Relaxed point defects in Tb2S3 (Pnma)

Each is one defect in a periodic cell, named by the atoms that it adds and removes. Nearby atoms may have rearranged, and its site needn't be the most stable one. Unless it was free, the lattice is the bulk crystal's, which may come from another functional.

One S vacancy (S47Tb32, charge +2), relaxed in r2SCAN:
79
Lattice="7.3295 -7.802 0 7.3295 7.802 0 0 0 15.2266" pbc="T T T"
Tb 5.475 -4.894 0.644
Tb 12.806 -0.965 0.644
Tb 5.28 -1.123 0.719
Tb 5.279 3.067 0.722
S 8.132 -0.855 0.868
S 8.131 2.799 0.869
S 8.295 -4.875 1.03
S 0.965 -0.984 1.031
S 3.721 -3.024 1.643
S 11.049 -2.833 1.643
S 3.843 0.971 1.576
S 11.151 0.971 1.648
Tb 8.36 -2.93 3.126
Tb 1.024 0.97 3.147
Tb 8.323 0.97 3.072
Tb 8.36 4.872 3.128
S 6.243 -4.874 3.32
S 6.225 -1.009 3.326
S 13.572 -0.985 3.32
S 6.226 2.953 3.327
S 9.9 -4.88 4.272
S 2.572 -0.978 4.272
S 9.868 -0.959 4.258
S 9.868 2.9 4.258
Tb 4.697 -2.945 4.519
Tb 4.725 0.974 4.526
Tb 12.035 0.974 4.499
Tb 4.699 4.889 4.521
S 7.401 -6.83 5.97
S 7.396 -2.934 5.967
S 7.379 0.972 5.983
S 7.396 4.877 5.968
S 4.569 -0.984 6.591
S 11.874 -0.957 6.578
S 4.569 2.929 6.594
S 11.873 2.902 6.579
Tb 9.036 -4.875 6.948
Tb 1.705 -0.983 6.947
Tb 9.029 -0.983 6.943
Tb 9.028 2.926 6.944
Tb 5.597 -2.953 8.247
Tb 5.597 4.898 8.249
Tb 5.601 0.971 8.278
Tb 12.919 0.972 8.283
S 10.064 -2.914 8.64
S 2.769 0.971 8.639
S 10.064 4.86 8.64
S 10.009 0.971 8.695
S 7.249 -4.895 9.249
S 7.249 6.84 9.25
S 7.232 -0.993 9.292
S 7.233 2.937 9.292
Tb 9.953 -4.892 10.676
Tb 2.622 -0.967 10.678
Tb 9.91 2.909 10.75
Tb 9.904 -0.966 10.754
S 4.731 -2.999 10.903
S 12.054 0.969 10.948
S 4.73 4.945 10.903
S 4.775 0.971 10.991
S 8.456 -2.974 11.902
S 1.14 0.974 11.906
S 8.456 4.912 11.901
Tb 6.268 -1.119 11.959
Tb 6.264 3.064 11.961
Tb 6.305 -4.915 12.091
Tb 13.638 -0.944 12.092
S 8.195 0.974 12.242
S 10.987 -1.031 13.561
S 3.718 -0.946 13.621
S 3.717 2.888 13.623
S 10.984 2.975 13.56
S 6.465 -6.831 14.189
S 6.443 -2.932 14.171
S 6.443 4.872 14.172
Tb 9.273 -2.912 14.561
Tb 2.004 0.97 14.573
Tb 9.601 0.972 14.639
Tb 9.274 4.856 14.561

One Tb vacancy (S48Tb31, charge -3), loosely relaxed in r2SCAN:
79
Lattice="7.3295 -7.802 0 7.3295 7.802 0 0 0 15.2266" pbc="T T T"
Tb 5.45 -4.864 0.703
Tb 5.393 -0.967 0.653
Tb 12.778 -0.988 0.704
Tb 5.394 2.914 0.653
S 8.24 -4.776 0.981
S 8.248 -0.959 1.028
S 8.25 2.908 1.026
S 8.238 6.726 0.984
S 3.758 -2.921 1.572
S 11.088 -2.933 1.571
S 3.816 0.974 1.584
S 11.123 0.975 1.625
Tb 8.345 -3.019 3.106
Tb 8.347 0.971 3.142
Tb 8.348 4.966 3.107
S 6.176 -4.757 3.34
S 13.503 -1.099 3.343
S 6.201 -0.951 3.337
S 6.206 2.899 3.334
S 9.875 -4.816 4.297
S 2.55 -1.036 4.296
S 9.876 -0.973 4.273
S 9.871 2.919 4.273
Tb 4.521 0.979 4.389
Tb 12.179 0.977 4.43
Tb 4.634 -2.892 4.491
Tb 4.634 4.835 4.492
S 7.4 -2.909 6.032
S 7.443 0.974 6.006
S 7.4 4.857 6.031
S 7.357 -6.829 6.102
S 11.898 -0.985 6.584
S 4.579 -0.941 6.593
S 4.577 2.889 6.597
S 11.896 2.933 6.586
Tb 9.035 -4.892 6.917
Tb 1.707 -0.963 6.916
Tb 9.071 -0.975 6.939
Tb 9.07 2.922 6.94
Tb 5.615 0.974 8.248
Tb 5.609 -2.917 8.251
Tb 12.971 0.975 8.26
Tb 5.609 4.865 8.251
S 2.756 -2.912 8.645
S 10.086 -2.94 8.645
S 2.748 0.974 8.662
S 10.103 0.974 8.653
S 7.239 -4.856 9.3
S 7.26 -0.974 9.262
S 7.26 2.922 9.263
S 7.239 6.806 9.298
Tb 9.948 -4.891 10.74
Tb 2.618 -0.964 10.741
Tb 9.97 -0.976 10.728
Tb 9.971 2.925 10.727
S 4.769 -2.92 10.932
S 4.776 0.974 10.926
S 12.109 0.975 10.948
S 4.767 4.87 10.932
S 8.443 -2.918 11.891
S 1.106 0.975 11.949
S 8.454 0.976 11.896
S 8.442 4.866 11.892
Tb 6.293 -4.875 12.13
Tb 6.29 -0.971 12.108
Tb 13.623 -0.977 12.128
Tb 6.288 2.923 12.108
S 10.934 -0.969 13.565
S 3.573 -0.947 13.574
S 3.572 2.897 13.575
S 10.933 2.917 13.568
S 6.417 -6.828 14.213
S 6.41 -2.896 14.153
S 6.447 0.974 14.161
S 6.409 4.844 14.154
Tb 9.276 -2.931 14.569
Tb 9.302 0.972 14.58
Tb 9.275 4.885 14.569
Tb 1.906 0.974 14.735

One Tb vacancy (S48Tb31, charge -2, atomic moments summing to 0.7 μB), relaxed in r2SCAN:
79
Lattice="7.3295 -7.802 0 7.3295 7.802 0 0 0 15.2266" pbc="T T T"
Tb 5.422 -4.864 0.714
Tb 5.398 -0.965 0.657
Tb 12.761 -0.985 0.707
Tb 5.4 2.917 0.654
S 8.244 -4.776 0.964
S 8.247 -0.967 1.022
S 8.244 2.911 1.026
S 8.245 6.733 0.97
S 3.743 -2.914 1.584
S 11.075 -2.936 1.582
S 3.813 0.976 1.584
S 11.109 0.972 1.633
Tb 8.333 -2.994 3.126
Tb 8.336 4.942 3.124
Tb 8.343 0.973 3.155
S 6.178 -4.758 3.332
S 13.505 -1.102 3.328
S 6.201 -0.945 3.332
S 6.199 2.892 3.333
S 9.871 -4.824 4.277
S 2.544 -1.036 4.286
S 9.874 -0.975 4.273
S 9.875 2.918 4.274
Tb 4.52 0.974 4.395
Tb 12.181 0.973 4.437
Tb 4.634 -2.889 4.485
Tb 4.632 4.837 4.486
S 7.398 -2.907 6.023
S 7.438 0.973 6.005
S 7.398 4.852 6.026
S 7.352 -6.833 6.102
S 11.895 -0.987 6.578
S 4.57 -0.941 6.58
S 4.565 2.894 6.579
S 11.897 2.937 6.581
Tb 9.022 -4.889 6.918
Tb 1.694 -0.966 6.922
Tb 9.064 -0.976 6.945
Tb 9.068 2.922 6.944
Tb 5.611 0.973 8.247
Tb 5.608 -2.916 8.25
Tb 12.963 0.973 8.258
Tb 5.608 4.868 8.252
S 2.757 -2.915 8.65
S 10.086 -2.943 8.646
S 2.744 0.973 8.66
S 10.1 0.973 8.655
S 7.24 -4.859 9.293
S 7.254 -0.97 9.26
S 7.252 2.923 9.259
S 7.239 6.81 9.298
Tb 9.949 -4.887 10.735
Tb 2.623 -0.968 10.736
Tb 9.973 -0.976 10.721
Tb 9.972 2.924 10.722
S 4.773 -2.921 10.934
S 4.776 0.976 10.928
S 12.109 0.978 10.948
S 4.77 4.871 10.936
S 8.446 -2.914 11.901
S 8.459 0.975 11.899
S 8.444 4.866 11.898
S 1.112 0.972 11.961
Tb 6.3 -4.877 12.116
Tb 6.298 -0.968 12.101
Tb 13.627 -0.974 12.115
Tb 6.299 2.922 12.1
S 3.592 -0.964 13.576
S 10.951 -0.956 13.573
S 3.595 2.907 13.575
S 10.949 2.911 13.572
S 6.411 -6.82 14.225
S 6.404 -2.916 14.171
S 6.45 0.972 14.169
S 6.412 4.863 14.168
Tb 9.308 -2.917 14.566
Tb 9.304 0.978 14.587
Tb 9.295 4.862 14.571
Tb 1.94 0.975 14.733

One interstitial S atom (S49Tb32, charge -2), loosely relaxed in r2SCAN:
81
Lattice="7.3295 -7.802 0 7.3295 7.802 0 0 0 15.2266" pbc="T T T"
Tb 5.351 -4.902 0.669
Tb 5.351 -0.952 0.668
Tb 12.671 -0.98 0.695
Tb 5.347 2.932 0.697
S 8.155 -4.902 1.001
S 0.967 -0.911 0.974
S 8.155 -0.949 1
S 8.294 2.861 0.974
S 3.747 -2.926 1.626
S 10.754 -2.927 1.573
S 3.692 0.963 1.599
S 11.018 0.988 1.598
S 6.248 4.88 2.109
Tb 8.352 -2.927 3.087
Tb 8.366 0.922 3.072
Tb 1.034 1.026 3.07
Tb 8.59 4.875 3.064
S 6.213 -4.797 3.358
S 6.213 -1.053 3.357
S 13.564 -0.492 3.397
S 6.237 2.445 3.396
S 9.899 -4.857 4.302
S 9.901 -0.996 4.302
S 2.562 -0.94 4.326
S 9.893 2.889 4.325
Tb 4.825 4.877 4.287
Tb 4.726 -2.925 4.571
Tb 4.647 0.888 4.594
Tb 11.978 1.064 4.6
S 7.405 4.876 5.914
S 7.404 -2.926 6.046
S 7.432 -6.778 6.103
S 7.433 0.926 6.101
S 11.924 -0.962 6.587
S 4.595 2.912 6.585
S 4.561 -4.843 6.662
S 4.562 -1.006 6.662
Tb 9.083 -4.858 6.968
Tb 1.687 -0.976 6.984
Tb 9.083 -0.995 6.968
Tb 9.017 2.927 6.985
Tb 5.585 4.875 8.224
Tb 5.635 -2.927 8.322
Tb 5.63 0.981 8.291
Tb 12.959 0.972 8.293
S 2.746 -2.924 8.672
S 10.087 -2.926 8.666
S 2.765 0.975 8.664
S 10.094 0.975 8.663
S 7.259 -4.879 9.304
S 7.258 -0.971 9.302
S 7.246 2.95 9.259
S 7.243 6.804 9.259
Tb 2.631 -0.978 10.743
Tb 9.96 2.927 10.743
Tb 9.951 -4.88 10.753
Tb 9.949 -0.975 10.752
S 4.768 4.876 10.909
S 4.765 -2.926 10.956
S 4.767 0.98 10.951
S 12.094 0.97 10.952
S 8.4 -2.926 11.892
S 1.091 0.96 11.891
S 8.422 0.989 11.891
S 8.438 4.877 11.889
Tb 6.278 -4.886 12.132
Tb 6.279 -0.965 12.132
Tb 13.611 -0.989 12.123
Tb 6.283 2.94 12.123
S 3.578 -0.987 13.565
S 10.886 -1.001 13.557
S 10.908 2.938 13.564
S 3.558 2.95 13.557
S 6.39 4.876 14.115
S 6.378 -2.928 14.197
S 6.398 0.98 14.182
S 13.727 0.969 14.183
Tb 9.211 -2.927 14.569
Tb 1.944 0.98 14.556
Tb 9.274 0.973 14.556
Tb 9.226 4.876 14.573

One interstitial S atom (S49Tb32, charge -1, atomic moments summing to 0.7 μB), loosely relaxed in r2SCAN:
81
Lattice="7.3295 -7.802 0 7.3295 7.802 0 0 0 15.2266" pbc="T T T"
Tb 5.358 -4.906 0.658
Tb 12.659 -1.011 0.668
Tb 5.358 -0.949 0.657
Tb 5.328 2.958 0.664
S 8.162 -4.903 0.995
S 0.946 -0.949 0.989
S 8.162 -0.949 0.993
S 8.277 2.896 0.987
S 10.78 -2.926 1.54
S 3.773 -2.926 1.633
S 3.693 0.973 1.595
S 11.021 0.975 1.594
S 6.251 4.869 2.364
Tb 8.362 -2.926 3.068
Tb 8.39 0.921 3.063
Tb 1.057 1.027 3.066
Tb 8.691 4.876 3.086
S 6.227 -4.821 3.349
S 6.226 -1.028 3.348
S 13.565 -0.565 3.341
S 6.239 2.519 3.341
S 9.904 -4.848 4.302
S 9.904 -1.003 4.302
S 2.593 -0.918 4.328
S 9.925 2.868 4.328
Tb 4.752 4.881 4.477
Tb 4.773 -2.924 4.582
Tb 4.668 0.901 4.58
Tb 12 1.053 4.583
S 7.412 4.877 5.924
S 7.398 -2.925 6.023
S 7.414 0.951 6.048
S 7.414 -6.8 6.05
S 11.914 -0.966 6.599
S 4.585 2.92 6.597
S 4.568 -4.849 6.657
S 4.568 -0.999 6.656
Tb 9.057 -4.87 6.966
Tb 1.691 -0.976 6.983
Tb 9.056 -0.982 6.966
Tb 9.021 2.928 6.983
Tb 5.626 -2.925 8.323
Tb 5.622 0.978 8.29
Tb 12.951 0.975 8.292
Tb 5.596 4.877 8.26
S 10.081 -2.925 8.651
S 2.756 0.975 8.655
S 10.085 0.977 8.655
S 10.071 4.878 8.668
S 7.256 -4.882 9.285
S 7.256 -0.967 9.284
S 7.247 2.941 9.259
S 7.245 6.814 9.259
Tb 9.942 -4.88 10.74
Tb 2.622 -0.976 10.742
Tb 9.941 -0.975 10.74
Tb 9.952 2.925 10.741
S 4.76 0.977 10.945
S 12.088 0.973 10.946
S 4.757 4.875 10.921
S 4.757 -2.926 10.955
S 8.393 -2.926 11.875
S 1.082 0.967 11.893
S 8.412 0.984 11.892
S 8.427 4.876 11.895
Tb 6.271 -4.882 12.128
Tb 6.272 -0.969 12.128
Tb 13.603 -0.985 12.119
Tb 6.275 2.935 12.117
S 3.579 -0.982 13.568
S 10.882 -0.994 13.556
S 3.552 2.941 13.556
S 10.909 2.932 13.568
S 6.388 4.874 14.147
S 6.378 -2.928 14.192
S 13.72 0.947 14.19
S 6.391 0.999 14.188
Tb 9.205 -2.927 14.546
Tb 1.934 0.97 14.556
Tb 9.266 0.979 14.554
Tb 9.243 4.876 14.565

One interstitial Tb atom (S48Tb33, charge +3), loosely relaxed in r2SCAN:
81
Lattice="7.3295 -7.802 0 7.3295 7.802 0 0 0 15.2266" pbc="T T T"
Tb 13.307 -0.977 0.336
Tb 5.454 -4.796 0.561
Tb 5.329 -0.978 0.635
Tb 5.455 2.841 0.562
S 8.206 -4.927 1.039
S 8.205 2.973 1.039
S 1.15 -0.978 1.058
S 8.17 -0.978 1.057
S 3.777 -2.924 1.611
S 3.776 0.969 1.611
S 10.987 -3.405 1.717
S 10.987 1.45 1.72
Tb 10.619 -0.978 1.816
S 13.307 -0.978 3.112
Tb 0.985 0.984 3.133
Tb 8.313 4.862 3.133
Tb 8.175 -3.067 3.249
Tb 8.174 1.11 3.249
S 6.17 -4.884 3.319
S 6.169 -0.978 3.331
S 6.169 2.929 3.319
S 9.832 -4.927 4.335
S 2.489 -0.978 4.274
S 9.795 -0.977 4.275
S 9.83 2.973 4.335
Tb 4.625 -2.9 4.496
Tb 4.627 0.946 4.496
Tb 12.029 1.067 4.609
Tb 4.7 4.782 4.609
S 7.333 -6.855 5.936
S 7.334 4.9 5.937
S 7.374 -2.938 5.967
S 7.373 0.983 5.966
S 4.544 -0.978 6.558
S 11.844 -0.978 6.551
S 4.542 2.903 6.595
S 11.87 2.944 6.595
Tb 1.691 -0.976 6.943
Tb 8.998 -4.909 6.973
Tb 8.984 -0.976 6.985
Tb 8.997 2.952 6.973
Tb 5.593 -2.925 8.244
Tb 5.593 0.97 8.244
Tb 12.918 0.972 8.263
Tb 5.587 4.876 8.264
S 2.746 -2.918 8.618
S 10.073 -2.943 8.606
S 2.746 0.964 8.619
S 10.074 0.988 8.607
S 7.23 -4.887 9.235
S 7.265 -0.977 9.216
S 7.231 2.933 9.235
S 7.251 6.824 9.199
Tb 9.948 -0.978 10.585
Tb 10 -4.88 10.689
Tb 2.701 -0.977 10.678
Tb 10.001 2.926 10.688
S 4.796 -2.923 10.902
S 4.796 0.972 10.902
S 12.091 0.918 10.954
S 4.762 4.93 10.955
S 1.184 0.977 11.842
S 8.515 4.872 11.842
S 8.494 -2.901 11.859
S 8.496 0.948 11.858
Tb 6.453 6.826 11.893
Tb 6.348 -4.862 11.99
Tb 6.35 2.91 11.989
Tb 6.342 -0.975 12.061
S 3.636 -0.977 13.547
S 3.63 2.946 13.553
S 10.96 2.902 13.553
S 6.517 -6.783 14.073
S 6.445 -2.9 14.13
S 10.929 -0.977 14.114
S 6.446 0.945 14.131
S 6.518 4.827 14.073
Tb 9.211 -3.038 14.512
Tb 2.049 0.981 14.522
Tb 9.212 1.084 14.511
Tb 9.379 4.866 14.522

S in place of one Tb atom (S49Tb31, charge +1), loosely relaxed in r2SCAN:
80
Lattice="7.3295 -7.802 0 7.3295 7.802 0 0 0 15.2266" pbc="T T T"
Tb 5.399 -4.877 0.642
Tb 12.729 -0.972 0.641
Tb 5.354 -0.97 0.688
Tb 5.354 2.923 0.686
S 8.237 -4.861 1.021
S 8.235 -0.999 0.98
S 8.234 2.952 0.976
S 8.235 6.814 1.021
S 3.738 -2.935 1.644
S 11.071 -2.914 1.644
S 3.716 0.977 1.643
S 11.061 0.977 1.595
Tb 8.4 0.978 2.891
Tb 8.352 -2.917 3.121
Tb 1.02 0.975 3.1
Tb 8.351 4.868 3.118
S 6.213 -4.856 3.315
S 13.542 -0.992 3.316
S 6.252 -0.891 3.37
S 6.251 2.844 3.369
S 9.847 -4.87 4.277
S 2.517 -0.98 4.276
S 9.834 -0.893 4.28
S 9.831 2.845 4.281
Tb 4.685 -2.879 4.477
Tb 12.03 0.978 4.47
Tb 4.682 4.833 4.474
Tb 4.613 0.977 4.593
S 7.38 -6.824 5.958
S 7.414 -2.876 5.995
S 7.414 4.832 5.995
S 7.254 0.98 6.409
S 4.589 -4.863 6.547
S 11.919 -0.983 6.545
S 4.51 -0.997 6.567
S 4.513 2.951 6.568
Tb 9.151 -1.003 6.948
Tb 9.151 2.96 6.95
Tb 9.019 -4.888 6.975
Tb 1.689 -0.957 6.976
Tb 5.5 -2.88 8.19
Tb 5.499 4.837 8.189
Tb 12.981 0.977 8.262
S 6.307 0.978 8.393
S 10.007 -2.87 8.677
S 2.599 0.978 8.669
S 10.13 0.978 8.656
S 10.008 4.826 8.678
S 7.184 -4.787 9.236
S 7.226 -0.764 9.192
S 7.225 2.721 9.193
S 7.185 6.742 9.237
Tb 9.976 -4.916 10.684
Tb 2.649 -0.933 10.685
Tb 10.069 -0.964 10.807
Tb 10.069 2.912 10.806
S 4.795 -2.87 10.907
S 4.826 0.976 10.877
S 12.158 0.975 10.945
S 4.796 4.822 10.907
S 8.424 -2.868 11.844
S 8.426 4.821 11.843
S 1.115 0.978 11.901
S 8.442 0.976 11.892
Tb 6.329 -4.848 12.091
Tb 13.66 -0.998 12.09
Tb 6.243 -0.94 12.195
Tb 6.246 2.894 12.193
S 3.59 -0.966 13.583
S 10.936 -0.987 13.564
S 3.589 2.921 13.584
S 10.935 2.941 13.565
S 6.426 -6.825 14.181
S 6.415 -2.923 14.192
S 6.421 0.975 14.233
S 6.416 4.876 14.19
Tb 9.272 -2.935 14.539
Tb 9.303 0.975 14.529
Tb 9.272 4.891 14.54
Tb 1.941 0.976 14.582

S in place of one Tb atom (S49Tb31, charge +3), loosely relaxed in r2SCAN:
80
Lattice="7.3295 -7.802 0 7.3295 7.802 0 0 0 15.2266" pbc="T T T"
Tb 5.394 -4.863 0.653
Tb 5.351 -0.976 0.683
Tb 12.713 -0.979 0.652
Tb 5.351 2.931 0.691
S 8.24 -4.866 1.017
S 8.23 -0.986 0.979
S 8.241 2.942 0.971
S 8.254 6.806 1.013
S 11.06 -2.909 1.647
S 3.712 0.98 1.645
S 11.063 0.987 1.597
S 3.728 -2.929 1.651
Tb 8.412 0.972 2.894
Tb 8.35 -2.906 3.101
Tb 1.034 0.984 3.099
Tb 8.353 4.857 3.11
S 6.222 -4.851 3.32
S 13.555 -0.984 3.312
S 6.248 -0.894 3.379
S 6.254 2.851 3.374
S 9.864 -4.844 4.273
S 2.534 -0.995 4.271
S 9.845 -0.899 4.284
S 9.84 2.85 4.283
Tb 4.689 4.848 4.45
Tb 4.686 -2.889 4.463
Tb 12.025 0.985 4.451
Tb 4.616 0.979 4.555
S 7.403 -6.827 5.958
S 7.399 -2.85 6
S 7.4 4.802 5.994
S 7.272 0.975 6.382
S 4.602 -4.849 6.549
S 11.941 -1.003 6.546
S 4.478 -0.928 6.626
S 4.49 2.866 6.644
Tb 9.003 -4.847 6.931
Tb 1.671 -1.009 6.931
Tb 9.175 -1.002 6.954
Tb 9.174 2.951 6.957
Tb 5.527 -2.864 8.18
Tb 12.964 0.976 8.24
Tb 5.522 4.81 8.172
S 6.353 0.979 8.319
S 10.012 -2.891 8.68
S 2.467 0.971 8.749
S 10.137 0.97 8.654
S 10.01 4.837 8.684
S 7.229 -4.834 9.234
S 7.24 -0.756 9.179
S 7.241 2.712 9.18
S 7.24 6.795 9.243
Tb 9.974 -4.863 10.759
Tb 2.637 -0.991 10.764
Tb 10.064 -0.949 10.806
S 4.743 0.976 10.82
Tb 10.068 2.895 10.808
S 4.825 -2.899 10.893
S 12.16 0.98 10.942
S 4.824 4.86 10.885
S 8.412 -2.851 11.85
S 1.105 0.979 11.931
S 8.419 0.974 11.885
S 8.407 4.794 11.857
Tb 6.316 -4.853 12.135
Tb 13.647 -0.977 12.122
Tb 6.241 -0.946 12.186
Tb 6.229 2.899 12.182
S 3.596 -0.978 13.566
S 10.943 -0.984 13.556
S 3.592 2.931 13.559
S 10.945 2.932 13.561
S 6.416 -6.824 14.197
S 6.416 -2.916 14.196
S 6.391 0.987 14.216
S 6.397 4.877 14.197
Tb 9.269 -2.923 14.543
Tb 9.298 0.97 14.516
Tb 9.275 4.878 14.54
Tb 1.954 0.976 14.589

S in place of one Tb atom (S49Tb31, charge -1), loosely relaxed in r2SCAN:
80
Lattice="7.3295 -7.802 0 7.3295 7.802 0 0 0 15.2266" pbc="T T T"
Tb 5.379 -4.886 0.648
Tb 5.381 -0.969 0.647
Tb 12.723 -0.986 0.638
Tb 5.393 2.921 0.618
S 8.235 -4.884 1.013
S 8.237 -0.98 1.016
S 8.242 2.92 1.018
S 8.24 6.821 1.016
S 3.751 -2.929 1.619
S 11.076 -2.936 1.587
S 3.747 0.984 1.597
S 11.085 0.963 1.632
Tb 8.35 -2.926 3.104
Tb 1.052 0.967 3.102
Tb 8.369 0.975 3.142
Tb 8.358 4.872 3.114
S 6.224 -4.88 3.321
S 6.208 -0.98 3.309
S 13.553 -0.971 3.319
S 6.215 2.949 3.29
S 9.876 -4.878 4.243
S 2.567 -0.976 4.256
S 9.91 -1.005 4.263
S 9.903 2.95 4.283
Tb 4.693 -2.923 4.504
Tb 12.038 0.975 4.513
Tb 4.684 4.863 4.525
Tb 4.771 1.015 4.622
S 7.458 0.976 5.82
S 7.434 -6.805 5.977
S 7.393 -2.903 5.969
S 7.402 4.864 5.964
S 4.527 -0.958 6.553
S 11.906 -0.972 6.589
S 11.889 2.928 6.598
S 4.532 2.989 6.564
Tb 9.069 -4.816 6.917
Tb 1.699 -0.995 6.915
Tb 9.017 -0.934 6.899
Tb 8.976 2.887 6.975
Tb 5.541 -2.835 8.293
Tb 12.953 0.976 8.254
Tb 5.636 4.762 8.28
S 2.749 -2.919 8.619
S 10.074 0.951 8.635
S 10.028 -2.865 8.656
S 2.722 0.989 8.667
S 4.977 0.193 8.908
S 7.259 -4.854 9.236
S 7.252 6.818 9.222
S 7.138 -0.913 9.322
S 7.329 2.947 9.344
Tb 9.923 -4.839 10.71
Tb 2.685 -0.997 10.656
Tb 10.004 -0.95 10.73
Tb 9.912 2.936 10.668
S 12.109 0.976 10.922
S 4.775 4.879 10.927
S 4.758 -2.963 10.962
S 4.757 0.966 10.958
S 8.442 -2.902 11.897
S 1.125 0.968 11.882
S 8.464 0.959 11.91
S 8.478 4.923 11.913
Tb 6.397 2.979 12.016
Tb 6.296 -4.897 12.103
Tb 6.329 -1.022 12.139
Tb 13.661 -0.965 12.08
S 3.592 2.907 13.527
S 3.614 -0.981 13.592
S 10.931 -0.978 13.58
S 10.925 2.913 13.598
S 6.422 0.978 14.148
S 6.434 -6.835 14.179
S 6.438 -2.945 14.193
S 6.438 4.872 14.162
Tb 9.299 -2.936 14.57
Tb 1.966 0.966 14.56
Tb 9.284 0.97 14.575
Tb 9.298 4.872 14.577

S in place of one Tb atom (S49Tb31, charge -3), loosely relaxed in r2SCAN:
80
Lattice="7.3295 -7.802 0 7.3295 7.802 0 0 0 15.2266" pbc="T T T"
Tb 5.351 -0.963 0.589
Tb 5.384 2.922 0.618
Tb 5.431 -4.879 0.683
Tb 12.775 -0.987 0.675
S 8.225 -0.92 0.936
S 8.249 6.716 0.937
S 8.248 -4.76 0.957
S 8.244 2.898 0.968
S 3.743 -2.941 1.527
S 11.092 -2.912 1.488
S 3.846 0.977 1.552
S 11.098 0.967 1.592
Tb 8.219 -2.868 2.906
Tb 8.391 4.92 3.015
Tb 8.405 0.981 3.081
S 6.199 -4.784 3.323
S 6.222 -1.013 3.277
S 13.587 -1.02 3.305
S 6.235 2.907 3.305
S 9.88 -0.984 4.225
S 2.607 -1.221 4.307
S 9.887 2.895 4.251
S 9.885 -4.161 4.431
S 2.212 1.611 4.432
Tb 4.679 -2.958 4.542
Tb 4.735 0.891 4.471
Tb 12.175 0.975 4.454
Tb 4.881 4.933 4.568
S 7.435 0.937 5.964
S 7.38 4.849 6.032
S 7.277 -2.944 6.077
S 7.157 -6.924 6.228
S 4.572 -0.96 6.618
S 11.832 -1.019 6.609
S 4.594 2.857 6.588
S 11.834 2.9 6.609
Tb 8.946 -4.979 6.889
Tb 9.025 -1.053 6.895
Tb 1.699 -0.959 6.881
Tb 9.038 2.896 6.923
Tb 5.571 -2.942 8.268
Tb 12.865 0.94 8.322
Tb 5.593 0.953 8.258
Tb 5.573 4.836 8.262
S 10.042 -3.003 8.613
S 2.71 0.948 8.644
S 10.032 0.931 8.636
S 10.041 4.88 8.619
S 7.237 2.903 9.249
S 7.195 -4.897 9.304
S 7.233 -1.001 9.262
S 7.196 6.786 9.319
Tb 9.913 -4.914 10.709
Tb 2.581 -0.981 10.714
Tb 9.928 -1.007 10.691
Tb 9.937 2.906 10.702
S 4.724 -2.935 10.927
S 4.746 0.96 10.907
S 4.726 4.853 10.915
S 12.047 0.962 10.972
S 8.417 -2.94 11.861
S 1.084 0.956 11.942
S 8.427 0.958 11.858
S 8.422 4.844 11.861
Tb 6.268 -4.887 12.112
Tb 6.268 -0.988 12.079
Tb 13.597 -0.99 12.102
Tb 6.264 2.914 12.082
S 3.559 -0.952 13.54
S 10.925 -0.966 13.521
S 3.563 2.882 13.534
S 10.931 2.915 13.532
S 6.402 -2.912 14.13
S 6.428 0.978 14.115
S 6.403 4.849 14.121
S 13.739 0.976 14.201
Tb 9.297 -2.933 14.51
Tb 9.296 0.984 14.511
Tb 9.267 4.87 14.519
Tb 1.905 0.972 14.715

S in place of one Tb atom (S49Tb31, charge +2, atomic moments summing to 0.7 μB), loosely relaxed in r2SCAN:
80
Lattice="7.3295 -7.802 0 7.3295 7.802 0 0 0 15.2266" pbc="T T T"
Tb 5.394 -4.877 0.65
Tb 12.726 -0.972 0.648
Tb 5.352 -0.97 0.689
Tb 5.355 2.926 0.687
S 8.235 -4.857 1.021
S 8.231 -0.992 0.975
S 8.228 2.945 0.976
S 8.236 6.812 1.018
S 3.738 -2.933 1.647
S 11.07 -2.913 1.646
S 3.712 0.98 1.644
S 11.058 0.976 1.598
Tb 8.403 0.978 2.888
Tb 8.359 -2.909 3.105
Tb 1.021 0.975 3.091
Tb 8.358 4.863 3.105
S 6.218 -4.849 3.322
S 13.546 -0.997 3.321
S 6.25 -0.898 3.372
S 6.247 2.854 3.372
S 9.858 -4.861 4.272
S 2.528 -0.987 4.27
S 9.84 -0.891 4.284
S 9.839 2.845 4.283
Tb 4.682 -2.881 4.473
Tb 12.031 0.979 4.455
Tb 4.679 4.839 4.471
Tb 4.617 0.976 4.569
S 7.411 -6.825 5.967
S 7.397 -2.845 5.992
S 7.399 4.799 5.991
S 7.28 0.978 6.386
S 4.607 -4.859 6.548
S 11.938 -0.99 6.547
S 4.49 -0.942 6.622
S 4.494 2.891 6.623
Tb 9.003 -4.828 6.929
Tb 1.675 -1.021 6.927
Tb 9.177 -1.005 6.955
Tb 9.177 2.957 6.955
Tb 5.517 -2.872 8.186
Tb 5.514 4.826 8.185
S 6.351 0.978 8.327
Tb 12.975 0.976 8.253
S 10.019 -2.878 8.681
S 2.488 0.976 8.718
S 10.138 0.976 8.651
S 10.02 4.83 8.682
S 7.231 -4.821 9.231
S 7.24 -0.758 9.179
S 7.24 2.715 9.179
S 7.234 6.775 9.232
Tb 9.972 -4.858 10.759
Tb 2.644 -0.993 10.756
Tb 10.071 -0.952 10.808
S 4.751 0.977 10.832
Tb 10.069 2.899 10.809
S 4.816 -2.896 10.901
S 12.161 0.977 10.941
S 4.818 4.848 10.9
S 8.409 -2.844 11.85
S 8.412 4.799 11.85
S 1.115 0.976 11.903
S 8.424 0.974 11.885
Tb 6.323 -4.859 12.122
Tb 13.653 -0.985 12.119
Tb 6.227 -0.938 12.188
Tb 6.232 2.894 12.189
S 3.583 -0.974 13.575
S 10.934 -0.982 13.564
S 3.583 2.928 13.571
S 10.938 2.939 13.562
S 6.428 -6.824 14.188
S 6.409 -2.918 14.194
S 6.399 0.976 14.216
S 6.409 4.875 14.191
Tb 9.269 -2.93 14.542
Tb 9.297 0.982 14.52
Tb 9.266 4.881 14.545
Tb 1.938 0.979 14.586
